Relaxed surfaces of PrCuSi (P63/mmc)

Miller indices refer to the conventional cell with roughly a = 4.2 Å, c = 7.9 Å. A slab's termination, or an adsorbate's site, needn't be the most stable one. Unless it was free, the lattice is the bulk crystal's, which may come from another functional.

A (10-12) slab (6 Cu, 6 Pr and 6 Si atoms), relaxed in RPBE:
18
Lattice="4.2337 0 0 0 11.0546 0 0 0 21.9619" pbc="T T F"
Cu 2.117 0.606 7.942
Si 0 6.336 7.987
Pr 2.117 8.505 8.151
Pr 0 3.121 8.455
Si 0 11.026 8.642
Cu 2.117 5.437 8.706
Cu 0 9.333 10.384
Si 2.117 3.782 10.571
Pr 2.117 0.663 10.981
Pr 0 6.19 10.981
Si 2.117 8.599 11.391
Cu 0 3.048 11.577
Si 0 1.355 13.32
Cu 2.117 6.944 13.255
Pr 0 9.26 13.507
Pr 2.117 3.876 13.811
Cu 2.117 0.721 14.02
Si 0 6.045 13.975

A (10-12) slab with H added as an adsorbate (12 Cu, 1 H, 12 Pr and 12 Si atoms), relaxed in RPBE with the first 20 atoms held:
37
Lattice="8.4673 0 0 0 11.0546 0 0 0 21.9619" pbc="T T F"
Cu 2.117 0.606 6.692
Cu 6.351 0.606 6.692
Si 0 6.336 6.737
Si 4.234 6.336 6.737
Pr 2.117 8.505 6.901
Pr 6.351 8.505 6.901
Pr 0 3.121 7.205
Pr 4.234 3.121 7.205
Si 0 11.026 7.392
Si 4.234 11.026 7.392
Cu 2.117 5.437 7.456
Cu 6.351 5.437 7.456
Cu 0 9.333 9.134
Cu 4.234 9.333 9.134
Si 2.117 3.782 9.321
Si 6.351 3.782 9.321
Pr 2.117 0.663 9.731
Pr 6.351 0.663 9.731
Pr 0 6.19 9.731
Pr 4.234 6.19 9.731
Si 6.351 8.589 10.128
Si 2.117 8.598 10.162
Cu 0.004 3.054 10.329
Cu 4.23 3.054 10.329
Cu 2.117 6.933 12.009
Cu 6.351 6.885 11.984
Si 4.274 1.359 12.059
Si 8.427 1.359 12.059
Pr 4.315 9.252 12.316
Pr 8.386 9.252 12.316
Pr 2.117 3.843 12.563
Pr 6.351 3.778 12.556
Cu 2.117 0.727 12.733
Si 0 6.005 12.713
Si 4.234 6.005 12.713
Cu 6.351 0.533 12.885
H 6.351 10.043 13.501

A (10-12) slab with H added as an adsorbate (12 Cu, 1 H, 12 Pr and 12 Si atoms), relaxed in RPBE with the first 20 atoms held:
37
Lattice="8.4673 0 0 0 11.0546 0 0 0 21.9619" pbc="T T F"
Cu 2.117 0.606 6.692
Cu 6.351 0.606 6.692
Si 0 6.336 6.737
Si 4.234 6.336 6.737
Pr 2.117 8.505 6.901
Pr 6.351 8.505 6.901
Pr 0 3.121 7.205
Pr 4.234 3.121 7.205
Si 0 11.026 7.392
Si 4.234 11.026 7.392
Cu 2.117 5.437 7.456
Cu 6.351 5.437 7.456
Cu 0 9.333 9.134
Cu 4.234 9.333 9.134
Si 2.117 3.782 9.321
Si 6.351 3.782 9.321
Pr 2.117 0.663 9.731
Pr 6.351 0.663 9.731
Pr 0 6.19 9.731
Pr 4.234 6.19 9.731
Si 2.107 8.602 10.16
Si 6.36 8.602 10.16
Cu 0 3.044 10.312
Cu 4.234 3.045 10.311
Cu 2.137 6.964 12.031
Cu 6.33 6.964 12.031
Si 0 1.412 12.096
Si 4.234 1.393 12.084
Pr 0 9.347 12.258
Pr 4.234 9.286 12.262
Pr 2.132 3.872 12.528
Pr 6.335 3.872 12.528
Si 4.234 6.038 12.741
Si 0 6.191 12.705
Cu 2.118 0.737 12.769
Cu 6.35 0.737 12.769
H 0 4.983 13.746

A (10-12) slab with CH3 added as an adsorbate (1 C, 12 Cu, 3 H, 12 Pr and 12 Si atoms), relaxed in RPBE with the first 20 atoms held:
40
Lattice="8.4673 0 0 0 11.0546 0 0 0 21.9619" pbc="T T F"
Cu 2.117 0.606 6.692
Cu 6.351 0.606 6.692
Si 0 6.336 6.737
Si 4.234 6.336 6.737
Pr 2.117 8.505 6.901
Pr 6.351 8.505 6.901
Pr 0 3.121 7.205
Pr 4.234 3.121 7.205
Si 0 11.026 7.392
Si 4.234 11.026 7.392
Cu 2.117 5.437 7.456
Cu 6.351 5.437 7.456
Cu 0 9.333 9.134
Cu 4.234 9.333 9.134
Si 2.117 3.782 9.321
Si 6.351 3.782 9.321
Pr 2.117 0.663 9.731
Pr 6.351 0.663 9.731
Pr 0 6.19 9.731
Pr 4.234 6.19 9.731
Si 2.117 8.594 10.138
Si 6.351 8.601 10.172
Cu 4.24 3.056 10.326
Cu 8.461 3.056 10.326
Si 0.054 1.352 12.049
Si 4.18 1.352 12.049
Cu 2.117 6.861 11.968
Cu 6.351 6.932 12.012
Pr 0.071 9.261 12.318
Pr 4.163 9.261 12.318
Pr 2.117 3.763 12.547
Pr 6.351 3.834 12.554
Cu 6.351 0.717 12.716
Si 4.236 5.989 12.707
Si 8.465 5.989 12.707
Cu 2.117 0.46 12.926
H 2.117 8.8 14.144
C 2.117 9.909 14.289
H 1.247 10.101 14.946
H 2.987 10.101 14.946

A (10-12) slab with CH3 added as an adsorbate (1 C, 12 Cu, 3 H, 12 Pr and 12 Si atoms), relaxed in RPBE with the first 20 atoms held:
40
Lattice="8.4673 0 0 0 11.0546 0 0 0 21.9619" pbc="T T F"
Cu 2.117 0.606 6.692
Cu 6.351 0.606 6.692
Si 0 6.336 6.737
Si 4.234 6.336 6.737
Pr 2.117 8.505 6.901
Pr 6.351 8.505 6.901
Pr 0 3.121 7.205
Pr 4.234 3.121 7.205
Si 0 11.026 7.392
Si 4.234 11.026 7.392
Cu 2.117 5.437 7.456
Cu 6.351 5.437 7.456
Cu 0 9.333 9.134
Cu 4.234 9.333 9.134
Si 2.117 3.782 9.321
Si 6.351 3.782 9.321
Pr 2.117 0.663 9.731
Pr 6.351 0.663 9.731
Pr 0 6.19 9.731
Pr 4.234 6.19 9.731
Si 2.118 8.604 10.14
Si 6.35 8.604 10.14
Cu 0 3.043 10.31
Cu 4.234 3.017 10.273
Cu 2.126 6.979 12.014
Cu 6.339 6.978 12.016
Si 0 1.427 12.103
Si 4.234 1.398 12.083
Pr 0 9.349 12.22
Pr 4.234 9.279 12.262
Pr 2.171 3.871 12.486
Pr 6.298 3.872 12.486
Si -0.001 6.162 12.746
Cu 2.115 0.735 12.76
Cu 6.351 0.736 12.761
Si 4.233 6.083 12.758
C 0.01 5.348 14.562
H 7.645 4.655 14.809
H 0.943 4.816 14.842
H 8.391 6.169 15.289
